Relaxed surfaces of Cd3Zr2 (I4/mmm)

Miller indices refer to the conventional cell with roughly a = 3.1 Å, c = 21.5 Å. A slab's termination, or an adsorbate's site, needn't be the most stable one. Unless it was free, the lattice is the bulk crystal's, which may come from another functional.

A (001) slab (3 Cd and 2 Zr atoms), relaxed in PBEsol with the first atom held:
5
Lattice="3.0644 0 0 0 3.0644 0 0 0 23.9816" pbc="T T F"
Zr 0 0 11.925
Cd 0 0 7.624
Cd 1.532 1.532 9.694
Zr 1.532 1.532 14.213
Cd 0 0 16.402

A (001) slab (6 Cd and 4 Zr atoms), relaxed in PBEsol:
10
Lattice="3.0644 0 0 0 6.1288 0 0 0 26.1294" pbc="T T F"
Cd 0 0.001 7.768
Cd 1.532 1.607 9.642
Cd 1.532 4.523 9.652
Zr 0 3.059 11.946
Zr 0 6.126 11.934
Zr 1.532 1.535 14.196
Zr 1.532 4.602 14.183
Cd 0 3.138 16.477
Cd 0 6.054 16.488
Cd 1.532 1.532 18.361
